Relaxed crystal structures

CsSc4As2Te3 (P-6m2), relaxed in r2SCAN:
{"group": "P-6m2", "cell": {"a": 4.068, "c": 18.775}, "sites": [["Cs", "1a", 0, 0, 0], ["Te", "2h", "1/3", "2/3", 0.1535], ["Sc", "2i", "2/3", "1/3", 0.2442], ["As", "2g", 0, 0, 0.3262], ["Sc", "2h", "1/3", "2/3", 0.4003], ["Te", "1f", "2/3", "1/3", 0.5]]}

KSc4As2Te3 (P63/mmc), relaxed in r2SCAN:
{"group": "P6_3/mmc", "cell": {"a": 4.055, "c": 36.168}, "sites": [["K", "2a", 0, 0, 0], ["Te", "4f", "1/3", "2/3", 0.0696], ["Sc", "4f", "2/3", "1/3", 0.1169], ["As", "4e", 0, 0, 0.1595], ["Sc", "4f", "1/3", "2/3", 0.1981], ["Te", "2d", "2/3", "1/3", 0.25]]}

NaSc4As2Te3 (P63/mmc), relaxed in r2SCAN:
{"group": "P6_3/mmc", "cell": {"a": 4.034, "c": 34.805}, "sites": [["Na", "2a", 0, 0, 0], ["Te", "4f", "1/3", "2/3", 0.0616], ["Sc", "4f", "2/3", "1/3", 0.1112], ["As", "4e", 0, 0, 0.1556], ["Sc", "4f", "1/3", "2/3", 0.1959], ["Te", "2d", "2/3", "1/3", 0.25]]}

KSc4SbAs2Te2 (R-3m), relaxed in r2SCAN:
{"group": "R-3m", "cell": {"a": 4.054, "c": 54.265}, "sites": [["K", "3a", 0, 0, 0], ["Te", "6c", 0, 0, 0.7131], ["Sc", "6c", 0, 0, 0.4115], ["As", "6c", 0, 0, 0.1063], ["Sc", "6c", 0, 0, 0.8007], ["Sb", "3b", 0, 0, 0.5]]}

KSc4As3Te2 (R-3m), relaxed in r2SCAN:
{"group": "R-3m", "cell": {"a": 3.994, "c": 53.53}, "sites": [["K", "3a", 0, 0, 0], ["Te", "6c", 0, 0, 0.7141], ["Sc", "6c", 0, 0, 0.4135], ["As", "6c", 0, 0, 0.1088], ["Sc", "6c", 0, 0, 0.8045], ["As", "3b", 0, 0, 0.5]]}

KSc4GeAs2Te2 (R-3m), relaxed in r2SCAN:
{"group": "R-3m", "cell": {"a": 4.008, "c": 53.44}, "sites": [["K", "3a", 0, 0, 0], ["Te", "6c", 0, 0, 0.7141], ["Sc", "6c", 0, 0, 0.4133], ["As", "6c", 0, 0, 0.1087], ["Sc", "6c", 0, 0, 0.8036], ["Ge", "3b", 0, 0, 0.5]]}

KSc3As2Te2 (R-3m), relaxed in r2SCAN:
{"group": "R-3m", "cell": {"a": 4.033, "c": 43.956}, "sites": [["K", "3a", 0, 0, 0], ["Te", "6c", 0, 0, 0.3908], ["Sc", "6c", 0, 0, 0.7636], ["As", "6c", 0, 0, 0.1316], ["Sc", "3b", 0, 0, 0.5]]}

RbSc4As3Te2 (R-3m), relaxed in r2SCAN:
{"group": "R-3m", "cell": {"a": 4.001, "c": 54.494}, "sites": [["Rb", "3a", 0, 0, 0], ["Te", "6c", 0, 0, 0.7164], ["Sc", "6c", 0, 0, 0.4151], ["As", "6c", 0, 0, 0.1099], ["Sc", "6c", 0, 0, 0.805], ["As", "3b", 0, 0, 0.5]]}

KSc4As3Te2 (R-3m), relaxed in r2SCAN:
{"group": "R-3m", "cell": {"a": 4.001, "c": 106.719}, "sites": [["Sc", "3a", 0, 0, 0], ["Te", "6c", 0, 0, 0.3496], ["K", "6c", 0, 0, 0.7068], ["Te", "6c", 0, 0, 0.0637], ["Sc", "6c", 0, 0, 0.4135], ["As", "6c", 0, 0, 0.7611], ["Sc", "6c", 0, 0, 0.109], ["As", "6c", 0, 0, 0.4567], ["Sc", "6c", 0, 0, 0.8045], ["As", "6c", 0, 0, 0.1522], ["Sc", "3b", 0, 0, 0.5]]}

KSc4As3Te2 (P63/mmc), relaxed in r2SCAN:
{"group": "P6_3/mmc", "cell": {"a": 3.995, "c": 35.682}, "sites": [["As", "2a", 0, 0, 0], ["Sc", "4f", "1/3", "2/3", 0.0433], ["As", "4f", "2/3", "1/3", 0.0867], ["Sc", "4e", 0, 0, 0.1297], ["Te", "4f", "1/3", "2/3", 0.1787], ["K", "2d", "2/3", "1/3", 0.25]]}
